Relaxed surfaces of N8HLi23 (Pmn21)

Miller indices refer to the conventional cell with roughly a = 7.0 Å, b = 6.3 Å, c = 12.2 Å. A slab's termination, or an adsorbate's site, needn't be the most stable one. Unless it was free, the lattice is the bulk crystal's, which may come from another functional.

A (001) slab (2 H, 46 Li and 16 N atoms), relaxed in r2SCAN with the first 28 atoms held:
64
Lattice="6.2834 0 0 0 7.0821 0 0 0 26.3428" pbc="T T F"
Li 3.168 0 11.099
N 6.226 0 11.09
N 0.055 3.541 11.076
Li 2.104 3.541 11.102
H 0.977 0 11.169
Li 4.293 3.541 11.201
Li 5.099 1.535 12.01
Li 5.099 5.547 12.01
Li 1.094 1.827 12.124
N 3.122 1.808 12.144
Li 1.094 5.255 12.124
N 3.122 5.274 12.144
Li 3.106 3.541 13.144
Li 0.042 0 13.224
Li 3.062 0 13.19
Li 6.212 3.541 13.153
Li 4.224 1.807 14.095
Li 4.224 5.275 14.095
N 6.27 1.743 14.175
Li 2.032 1.824 14.178
Li 2.032 5.258 14.178
N 6.27 5.339 14.175
N 3.141 3.541 15.141
Li 1.107 0 15.209
N 3.12 0 15.185
Li 5.145 0 15.154
Li 5.147 3.541 15.234
Li 1.144 3.541 15.383
Li 6.238 3.541 7.041
Li 0.049 0 7.138
Li 4.303 1.495 7.938
Li 4.303 5.587 7.938
Li 1.976 1.962 7.957
Li 1.976 5.12 7.957
N 6.267 1.787 8.099
N 6.267 5.295 8.099
Li 4.976 3.541 8.896
N 3.222 0 8.959
N 2.996 3.541 8.991
Li 1.243 0 9.053
Li 0.966 3.541 9.124
Li 5.198 0 9.331
Li 3.118 1.811 9.973
Li 3.118 5.271 9.973
Li 6.268 1.85 10.052
Li 6.268 5.232 10.052
Li 3.097 1.728 16.163
Li 6.222 1.713 16.191
Li 3.097 5.355 16.163
Li 6.222 5.369 16.191
Li 4.018 0 17.122
N 6.117 0 17.174
N 0.11 3.541 17.201
Li 3.429 3.541 17.164
Li 1.769 0 17.507
H 5.489 3.541 17.697
Li 1.355 2.243 18.136
Li 1.355 4.839 18.136
N 3.211 1.738 18.235
N 3.211 5.344 18.235
Li 5.173 1.475 18.252
Li 5.173 5.607 18.252
Li 3.164 0 19.291
Li 3.363 3.541 19.281

A (110) slab (6 H, 138 Li and 48 N atoms), relaxed in r2SCAN with the first 78 atoms held:
192
Lattice="9.4677 0 0 0 12.2452 0 0 0 28.1467" pbc="T T F"
Li 1.396 6.12 11.325
Li 6.06 4.279 11.404
Li 6.064 10.172 11.4
N 3.451 1.04 11.733
N 8.173 3.071 11.731
Li 3.362 5.076 11.716
Li 8.22 5.058 11.749
N 3.368 7.162 11.713
N 8.114 9.194 11.715
Li 3.457 11.198 11.73
Li 8.066 11.18 11.697
Li 0.755 4.049 12.047
Li 0.759 10.402 12.043
Li 5.423 12.243 12.122
Li 7.375 1.02 12.505
Li 7.181 7.029 12.453
Li 2.633 9.196 12.518
Li 2.719 2.991 12.557
Li 4.758 2.04 12.871
Li 9.44 2.119 12.93
N 4.734 4.037 12.898
N 0.037 6.095 12.857
Li 4.752 6.118 12.878
N 4.72 10.203 12.914
N 0.038 12.231 12.856
Li 1.934 0.906 13.032
Li 4.681 8.209 12.958
Li 9.421 8.171 12.951
Li 6.755 3.074 13.207
Li 2.009 7.143 13.217
Li 6.804 9.113 13.288
H 8.819 0.065 13.629
Li 8.733 4.104 13.727
Li 8.713 10.252 13.748
Li 3.97 0.097 13.759
N 6.043 1.04 14.033
N 1.313 3.071 14.045
Li 1.289 5.058 14
Li 6.046 11.198 14.027
Li 6.071 5.076 14.12
N 6.073 7.162 14.114
N 1.336 9.194 14.102
Li 1.36 11.18 14.147
Li 3.403 4.129 14.398
Li 8.146 6.219 14.387
Li 3.384 10.227 14.42
H 3.297 6.188 14.517
Li 0.64 1.02 14.929
Li 5.313 2.991 14.858
Li 5.362 9.196 14.939
Li 0.714 7.029 15.115
Li 2.696 2.048 15.195
Li 7.435 2.086 15.189
N 7.397 4.08 15.232
Li 2.677 8.242 15.217
N 7.382 10.159 15.249
N 2.611 6.109 15.291
Li 7.359 8.162 15.275
N 2.612 12.217 15.29
Li 7.365 12.24 15.268
Li 0.016 3.074 15.629
Li 4.742 7.143 15.642
Li 9.398 9.113 15.59
Li 4.935 0.906 15.694
Li 6.694 6.12 16.025
Li 1.89 4.279 16.104
Li 1.893 10.172 16.1
N 8.749 1.04 16.434
N 4.003 3.071 16.431
Li 4.05 5.058 16.45
Li 8.659 5.076 16.417
N 8.665 7.162 16.413
N 3.944 9.194 16.415
Li 3.896 11.18 16.397
Li 8.755 11.198 16.43
Li 6.053 4.049 16.747
Li 6.057 10.402 16.743
Li 1.253 12.243 16.822
Li 6.034 0.342 6.704
Li 0.908 3.682 6.784
Li 3.248 4.751 6.784
Li 7.806 2.832 6.949
Li 8.392 11.262 6.93
N 7.777 0.888 7.237
Li 0.294 0.993 7.229
N 2.658 3.038 7.288
H 4.032 12.033 7.357
Li 5.33 4.439 7.691
Li 4.342 2.263 7.826
Li 2.291 6.827 7.872
Li 6.858 9.448 8.027
Li 2.557 1.111 8.075
Li 9.111 8.238 8.089
N 4.516 0.22 8.158
N 9.011 3.897 8.234
Li 8.912 5.777 8.175
N 4.041 5.954 8.191
Li 4.832 7.729 8.277
N 8.778 10.051 8.389
Li 6.286 1.403 8.588
Li 8.713 1.979 8.658
Li 1.359 2.867 8.671
Li 1.423 9.266 8.693
Li 3.345 4.018 8.931
Li 8.126 12.135 8.945
Li 3.757 10.527 8.997
Li 0.732 11.297 9.141
Li 1.047 5.026 9.225
N 0.827 7.132 9.178
Li 5.761 11.345 9.231
N 0.845 1.012 9.302
N 5.521 3.218 9.341
Li 7.381 4.007 9.396
N 5.53 9.262 9.435
Li 5.308 5.232 9.558
H 7.075 6.242 9.69
Li 2.97 6.169 9.826
Li 7.549 10.217 9.911
Li 4.573 0.937 10.05
Li 9.453 9.227 10.234
Li 9.445 3.275 10.251
Li 6.916 8.208 10.394
N 2.13 10.141 10.403
Li 2.129 12.204 10.449
Li 2.089 8.146 10.486
N 6.868 0.01 10.609
Li 2.098 2.073 10.573
Li 6.791 2.085 10.649
N 2.078 4.091 10.605
Li 4.986 7.204 10.584
N 6.791 6.156 10.683
Li 8.859 7.054 10.838
Li 4.032 9.185 10.783
Li 9.09 0.895 10.938
Li 4.18 3.061 10.88
Li 3.027 7.018 17.208
Li 3.257 0.931 17.308
Li 7.937 9.183 17.267
Li 8.085 3.062 17.364
N 5.326 0.033 17.464
N 5.248 6.133 17.538
Li 5.326 8.208 17.497
N 0.571 10.214 17.542
Li 7.13 1.082 17.563
Li 0.551 8.196 17.574
Li 0.56 2.024 17.66
N 0.518 4.018 17.744
Li 0.52 6.082 17.698
Li 5.2 2.085 17.753
Li 2.664 3.104 17.913
Li 2.672 9.397 17.896
Li 7.543 7.059 18.097
Li 4.567 4.094 18.236
Li 9.147 0.046 18.321
H 5.042 0.12 18.456
Li 6.808 11.355 18.589
N 6.587 3.14 18.712
N 1.804 7.134 18.845
N 6.595 9.34 18.806
Li 4.736 10.129 18.751
Li 6.356 5.222 18.916
Li 1.602 11.149 18.922
N 1.822 1.01 18.969
Li 1.916 5.174 19.006
Li 8.36 4.405 19.15
Li 3.99 6.012 19.201
Li 8.772 10.14 19.216
Li 1.226 3.143 19.453
Li 3.403 8.102 19.489
Li 1.29 8.989 19.475
Li 5.831 7.526 19.559
N 3.339 3.929 19.757
Li 7.284 1.606 19.87
N 3.105 10.02 19.912
N 7.6 6.343 19.988
Li 3.204 11.899 19.972
N 8.075 12.076 19.956
Li 3.005 2.115 20.058
Li 5.258 3.325 20.12
Li 0.092 7.234 20.071
Li 0.358 0.705 20.274
Li 7.774 8.385 20.32
Li 6.786 10.562 20.456
H 8.085 5.911 20.79
N 4.34 7.01 20.91
Li 2.355 7.116 20.918
N 9.458 9.161 20.859
Li 3.725 5.14 21.217
Li 4.31 8.954 21.198
Li 6.082 6.464 21.442
Li 1.741 9.805 21.362
Li 8.868 10.873 21.363

A (001) slab (2 H, 46 Li and 16 N atoms), relaxed in r2SCAN with the first 22 atoms held:
64
Lattice="6.2834 0 0 0 7.0821 0 0 0 25.2859" pbc="T T F"
N 3.142 0 11.094
Li 1.138 3.541 11.107
N 3.163 3.541 11.138
Li 1.136 0 11.187
Li 5.176 3.541 11.162
Li 5.139 0 11.337
Li 0.031 1.845 12.115
Li 3.115 1.811 12.133
Li 0.031 5.237 12.115
Li 3.115 5.271 12.133
H 0.977 0 13.246
Li 3.168 0 13.175
N 6.226 0 13.166
N 0.055 3.541 13.153
Li 2.104 3.541 13.178
Li 4.293 3.541 13.277
Li 5.099 1.535 14.086
Li 5.099 5.547 14.086
Li 1.094 1.827 14.2
N 3.122 1.808 14.22
Li 1.094 5.255 14.2
N 3.122 5.274 14.22
H 6.152 3.541 6.225
Li 4.413 0 6.901
Li 4.035 3.541 7.079
N 0.099 0 7.347
Li 1.362 2.117 7.265
N 6.166 3.541 7.251
Li 1.362 4.965 7.265
Li 2.05 0 7.428
Li 5.376 1.758 7.953
Li 5.376 5.324 7.953
N 3.233 1.711 8.098
N 3.233 5.371 8.098
Li 3.056 3.541 9.032
Li 3.461 0 9.1
Li 0.018 3.541 9.111
Li 6.272 0 9.238
Li 1.931 1.637 9.799
Li 1.931 5.445 9.799
Li 4.216 1.826 10.08
Li 4.216 5.256 10.08
N 6.242 1.791 10.256
N 6.242 5.291 10.256
Li 3.068 0 15.203
Li 3.1 3.541 15.202
Li 6.155 3.541 15.286
Li 0.02 0 15.562
Li 2.063 1.76 16.319
Li 4.198 1.764 16.254
Li 2.063 5.322 16.319
Li 4.198 5.318 16.254
N 6.267 1.779 16.628
N 6.267 5.303 16.628
N 3.11 0 17.149
Li 1.163 3.541 17.248
N 3.111 3.541 17.166
Li 5.034 3.541 17.325
Li 4.995 0 17.435
Li 1.237 0 17.463
Li 3.134 1.829 18.383
Li 3.134 5.253 18.383
Li 6.275 1.803 18.612
Li 6.275 5.279 18.612

A (010) slab (4 H, 92 Li and 32 N atoms), relaxed in r2SCAN with the first 50 atoms held:
128
Lattice="7.0821 0 0 0 12.2452 0 0 0 26.6268" pbc="T T F"
N 1.808 1.04 11.336
N 5.274 1.04 11.336
Li 3.541 2.04 11.32
Li 0 2.086 11.277
N 0 4.08 11.334
Li 3.541 6.118 11.329
Li 1.811 11.198 11.329
Li 5.271 11.198 11.329
N 3.541 4.037 11.355
Li 1.73 5.076 11.382
Li 5.352 5.076 11.382
N 1.733 7.162 11.376
N 5.35 7.162 11.376
Li 0 8.162 11.392
Li 3.541 8.209 11.435
N 0 10.159 11.357
N 3.541 10.203 11.377
Li 0 12.24 11.382
Li 1.807 2.991 12.438
Li 5.275 2.991 12.438
Li 0 6.12 12.394
Li 3.541 0.097 12.507
Li 1.717 9.196 12.466
Li 5.365 9.196 12.466
Li 1.535 0.906 13.313
Li 5.547 0.906 13.313
Li 0 4.049 13.359
Li 3.541 4.129 13.361
Li 1.714 7.143 13.403
Li 5.368 7.143 13.403
Li 3.541 10.227 13.39
Li 0 10.402 13.354
H 3.541 6.188 13.52
Li 3.541 2.048 14.426
N 0 6.095 14.442
N 0 12.231 14.44
Li 0 2.119 14.54
N 1.743 3.071 14.484
N 5.339 3.071 14.484
Li 1.696 5.058 14.466
Li 5.386 5.058 14.466
Li 3.541 8.242 14.455
N 1.798 9.194 14.511
N 5.284 9.194 14.511
Li 1.845 11.18 14.529
Li 5.237 11.18 14.529
N 3.541 6.109 14.555
Li 0 8.171 14.569
N 3.541 12.217 14.553
H 0 0.065 15.475
Li 7.051 3.716 7.043
Li 3.094 10.382 7.098
Li 1.961 1.07 7.2
H 3.524 5.892 7.202
Li 1.464 7.361 7.287
Li 5.753 7.458 7.256
Li 0.081 9.981 7.341
Li 4.707 1.293 7.457
Li 3.431 3.207 7.612
Li 5.358 5.085 7.884
Li 5.195 11.164 7.894
Li 1.644 5.035 8.002
Li 3.592 8.247 8.009
Li 6.983 1.896 8.163
N 1.572 2.986 8.152
N 5.351 3.094 8.151
N 3.507 6.173 8.197
N 7.065 6.2 8.185
N 1.796 9.197 8.168
N 3.428 12.146 8.205
N 6.919 12.102 8.232
N 5.375 9.175 8.293
Li 1.674 11.231 8.439
Li 0.053 8.198 8.721
H 0.306 0.202 9.095
Li 6.961 4.042 9.227
Li 2.218 1.325 9.268
Li 3.642 10.164 9.262
Li 5.377 0.743 9.412
Li 3.636 4.481 9.415
Li 5.073 6.938 9.352
Li 2.096 6.96 9.407
Li 6.766 10.456 9.45
Li 5.178 2.96 10.159
Li 1.736 3.189 10.217
Li 0.018 6.129 10.208
Li 1.744 9.177 10.233
Li 5.292 9.03 10.307
Li 3.489 12.173 10.319
Li 1.843 1.107 15.508
Li 0.046 4.23 15.626
Li 3.563 10.076 15.649
Li 0.008 10.29 15.622
Li 5.121 1.037 15.668
Li 3.626 4.207 15.714
Li 2.016 7.093 15.678
Li 4.967 6.866 15.753
Li 7.065 6.441 16.537
Li 5.555 8.979 16.495
Li 1.674 2.999 16.581
Li 3.194 12.071 16.56
Li 5.478 3.082 16.652
Li 1.674 9.186 16.658
Li 0.056 0.153 17.212
Li 1.959 5.237 17.367
Li 3.595 8.099 17.439
Li 5.135 11.192 17.408
N 1.828 0.993 17.505
Li 3.516 2.032 17.563
N 0.214 4.15 17.639
N 5.408 7.234 17.625
N 3.681 4.043 17.726
N 1.771 7.248 17.674
N 3.424 10.18 17.696
N 6.895 10.309 17.658
N 5.326 1.015 17.836
Li 5.486 5.119 17.761
Li 0.15 2.131 18.04
Li 0.015 8.274 17.993
Li 1.637 11.148 17.956
Li 3.687 6.139 18.299
Li 5.117 9.246 18.608
Li 3.528 0.098 18.669
Li 2.018 3.526 18.726
Li 0.343 6.038 18.661
Li 5.044 2.953 18.814
Li 2.198 8.919 18.815
Li 6.347 11.881 19.056

A (102) slab (6 H, 138 Li and 48 N atoms), relaxed in r2SCAN with the first 79 atoms held:
192
Lattice="6.2834 0 0 0 18.7235 0 0 0 28.0167" pbc="T T F"
N 0.055 2.697 11.301
Li 2.104 2.68 11.32
N 0.057 12.05 11.312
Li 3.115 12.044 11.318
Li 4.293 2.616 11.395
H 5.306 11.998 11.371
Li 0.031 4.658 11.625
Li 3.115 4.672 11.662
Li 3.168 14.095 11.714
Li 6.252 14.133 11.723
Li 1.136 6.661 12.13
N 3.142 6.722 12.06
Li 1.107 16.039 12.111
N 3.12 16.055 12.093
Li 5.145 16.075 12.07
Li 5.139 6.563 12.243
Li 2.06 8.718 12.403
N 0.014 8.713 12.505
Li 4.252 8.65 12.454
N 6.27 18.034 12.47
Li 2.032 18.093 12.524
Li 4.224 18.135 12.45
Li 3.106 1.345 12.865
Li 6.212 1.339 12.872
Li 3.221 10.676 12.9
Li 6.241 10.654 12.925
Li 1.184 12.609 13.012
Li 1.094 3.309 13.215
N 3.122 3.309 13.242
Li 5.099 3.604 13.319
N 3.162 12.729 13.291
Li 5.189 12.755 13.288
Li 3.168 5.361 13.634
N 6.226 5.367 13.627
Li 4.18 14.721 13.636
N 6.228 14.737 13.617
H 0.977 5.315 13.687
Li 1.991 14.656 13.711
Li 6.252 16.699 13.941
Li 3.115 7.412 14.03
Li 0.031 7.45 14.039
Li 3.168 16.713 13.978
N 3.141 0.039 14.376
Li 1.138 9.392 14.386
N 3.163 9.372 14.409
Li 5.176 9.356 14.427
Li 5.147 18.702 14.446
Li 1.144 18.604 14.559
Li 4.224 2.035 14.719
Li 2.032 1.968 14.77
N 6.27 2.03 14.821
N 0.014 11.351 14.785
Li 4.252 11.41 14.84
Li 2.06 11.452 14.766
Li 0.042 3.971 15.241
Li 3.062 3.993 15.216
Li 0.071 13.38 15.188
Li 3.178 13.385 15.181
Li 5.099 5.927 15.327
Li 5.189 15.349 15.531
N 3.122 6.046 15.607
Li 1.094 6.072 15.604
N 3.162 15.35 15.558
Li 1.184 15.644 15.635
N 0.055 8.055 15.933
N 0.057 17.407 15.943
Li 2.104 8.038 15.952
Li 4.293 7.973 16.027
Li 3.115 17.401 15.95
H 5.306 17.355 16.003
Li 3.168 0.729 16.346
Li 0.031 10.016 16.257
Li 3.115 10.03 16.293
Li 6.252 0.767 16.355
Li 1.107 2.673 16.743
N 3.12 2.689 16.725
Li 5.145 2.709 16.701
N 3.142 12.079 16.692
Li 1.136 12.019 16.762
Li 1.314 1.869 6.874
Li 4.733 11.209 6.873
Li 4.639 2.829 7.058
Li 3.094 8.696 7.104
Li 3.018 18.176 7.105
Li 1.517 12.191 7.243
Li 0.912 10.042 7.543
N 3.139 1.428 7.562
N 2.923 10.654 7.577
N 0.117 3.179 7.904
N 5.973 12.558 7.928
Li 4.976 0.849 7.963
Li 0.097 5.079 8.03
Li 2.221 3.287 8.062
Li 4.003 12.741 8.078
Li 3.01 15.003 8.148
Li 3.219 5.622 8.193
Li 6.172 14.445 8.218
H 0.631 0.206 8.418
Li 1.157 7.492 8.713
N 3.167 7.467 8.67
Li 5.167 7.519 8.726
N 3.024 16.82 8.666
Li 1.093 16.892 8.738
Li 4.928 17.116 8.718
Li 4.344 9.558 8.766
Li 2.678 0.128 9.103
N 0.047 9.229 9.117
Li 2.187 9.363 9.181
Li 6.184 11.203 9.211
N 6.269 18.616 9.158
Li 0.24 1.978 9.383
Li 3.308 2.124 9.412
Li 2.971 11.41 9.355
Li 5.087 3.867 9.474
N 3.095 4.154 9.728
N 3.147 13.521 9.725
Li 1.043 4.065 9.785
Li 1.171 13.17 9.769
Li 5.16 13.244 9.842
N 0.049 6 9.989
Li 4.231 15.332 10.047
Li 2.106 6.036 10.114
Li 2.012 15.318 10.131
N 6.257 15.388 10.085
Li 4.311 5.949 10.156
Li 3.254 8.043 10.543
Li 0.048 7.996 10.631
Li 0.034 17.319 10.618
Li 3.105 17.387 10.594
Li 5.092 0.59 10.686
Li 5.145 9.973 10.895
Li 1.073 0.652 10.99
N 3.123 0.737 11.011
N 3.145 10.027 10.968
Li 1.133 10.234 10.985
Li 5.145 11.993 16.893
N 6.276 4.612 17.096
Li 4.226 4.764 17.092
N 0.012 13.979 17.115
Li 2.055 14.094 17.059
Li 4.254 14.066 17.106
Li 2 4.768 17.172
Li 3.149 6.721 17.483
Li 6.267 6.685 17.49
Li 3.162 16.074 17.498
Li 6.127 15.932 17.568
Li 1.133 17.98 17.663
Li 1.073 8.778 17.88
Li 5.107 18.127 17.971
N 3.099 8.675 18.052
Li 5.066 8.972 18.055
N 3.108 18.062 18.093
N 6.19 1.232 18.269
Li 4.161 1.42 18.304
N 6.269 10.608 18.261
Li 2.976 10.766 18.254
Li 1.918 1.332 18.509
Li 3.127 3.403 18.557
Li 0.034 3.188 18.673
H 0.882 10.776 18.749
Li 0.269 12.715 18.687
Li 3.131 12.844 18.689
N 3.257 5.435 18.927
N 3.053 14.829 18.931
Li 5.366 5.235 18.953
Li 0.951 14.723 18.965
Li 1.999 7.249 19.285
Li 4.302 7.17 19.339
Li 4.989 14.396 19.336
Li 1.975 16.619 19.328
N 0.011 7.311 19.406
Li 4.28 16.52 19.407
N 6.257 16.612 19.375
Li 1.401 5.095 19.466
Li 5.058 11.401 19.619
Li 0.111 18.513 19.735
Li 3.221 0.264 19.975
N 3.221 2.166 20.016
Li 0.081 9.085 19.994
Li 3.152 9.693 20.074
N 3.228 11.61 20.222
Li 5.117 2.203 20.283
Li 3.855 4.176 20.421
N 6.2 4.083 20.475
N 0.112 13.388 20.48
Li 2.363 13.843 20.478
Li 1.595 2.769 20.746
Li 6.174 6.128 20.909
Li 1.411 11.931 20.921
Li 0.046 15.35 20.95
Li 4.71 12.714 21.29
H 6.088 3.925 21.487
